Relaxed structures: MgS0.9375Te0.0625/Zn0.0625Cd0.9375S on GaAs(001)

Each layer is strained to the substrate's lattice, and an alloy is one quasirandom cell.

A superlattice of the two layers (Cd22Mg24S47TeZn2), relaxed in r2SCAN:
96
Lattice="7.9917 0 0 0 7.9917 0 0 0 35.5361" pbc="T T T"
Mg 3.996 4.003 0.739
Mg 0 3.999 0.8
Mg 0 7.989 0.823
Mg 3.996 7.986 0.782
S 2.017 4.006 2.191
S 5.975 4.006 2.191
S 2.012 7.983 2.214
S 5.98 7.983 2.214
Mg 2.023 2.005 3.597
Mg 5.969 2.005 3.597
Mg 2.008 5.989 3.631
Mg 5.984 5.989 3.631
S 0 2.001 4.965
S 3.996 2.001 5.043
S 0 5.993 5.042
S 3.996 5.994 5.067
Mg 0 0.041 6.409
Mg 0 3.957 6.409
Mg 3.996 0.009 6.472
Mg 3.996 3.99 6.473
S 1.97 0.047 7.858
S 6.022 0.047 7.858
S 1.969 3.952 7.853
S 6.023 3.952 7.853
Mg 1.843 5.993 9.184
Mg 6.149 5.993 9.184
Mg 2.001 2.003 9.36
Mg 5.991 2.003 9.36
S 0 2.007 10.778
S 3.996 2.012 10.811
S 0 5.99 10.771
Te 3.996 5.977 10.803
Mg 0 0.005 12.194
Mg 0 3.995 12.218
Mg 3.996 0.161 12.389
Mg 3.996 3.833 12.444
S 1.942 0.032 13.697
S 6.05 0.032 13.697
S 1.927 3.967 13.751
S 6.065 3.967 13.751
Mg 1.962 6.019 15.107
Mg 6.03 6.019 15.107
Mg 1.927 1.974 15.172
Mg 6.065 1.974 15.172
S 3.996 5.998 16.44
S 3.996 1.991 16.455
S 0 6.114 16.587
S 0 1.883 16.659
Cd 0 4.023 18.032
Cd 3.996 4 17.993
Zn 0 7.971 18.046
Cd 3.996 7.985 18.018
S 1.893 7.981 19.447
S 6.099 7.981 19.447
S 2.013 3.999 19.554
S 5.978 3.999 19.554
Cd 1.985 1.964 21.051
Cd 6.006 1.964 21.051
Cd 1.99 6.02 21.066
Cd 6.001 6.02 21.066
S 0 1.995 22.618
S 3.996 1.988 22.601
S 0 5.992 22.626
S 3.996 6 22.616
Cd -0.001 0 24.169
Cd 3.995 0.004 24.174
Cd 0 3.991 24.174
Cd 3.996 3.989 24.179
S 1.993 0 25.719
S 5.998 0 25.719
S 1.987 3.994 25.745
S 6.004 3.994 25.745
Cd 1.966 1.981 27.291
Cd 6.026 1.981 27.291
Cd 1.967 6.009 27.289
Cd 6.025 6.009 27.289
S 3.996 2.001 28.792
S 3.996 5.99 28.791
S 0 1.883 28.905
S 0 6.109 28.903
Zn 0 0 30.319
Cd 3.996 0 30.334
Cd 0 3.996 30.315
Cd 3.996 3.995 30.334
S 1.878 0.002 31.741
S 6.114 0.002 31.741
S 1.994 3.994 31.869
S 5.997 3.994 31.869
Cd 1.971 1.96 33.363
Cd 6.02 1.96 33.363
Cd 1.968 6.032 33.355
Cd 6.023 6.032 33.355
S 3.996 1.976 34.899
S 3.996 6.016 34.887
S 0 1.988 34.958
S 0 6.005 34.95
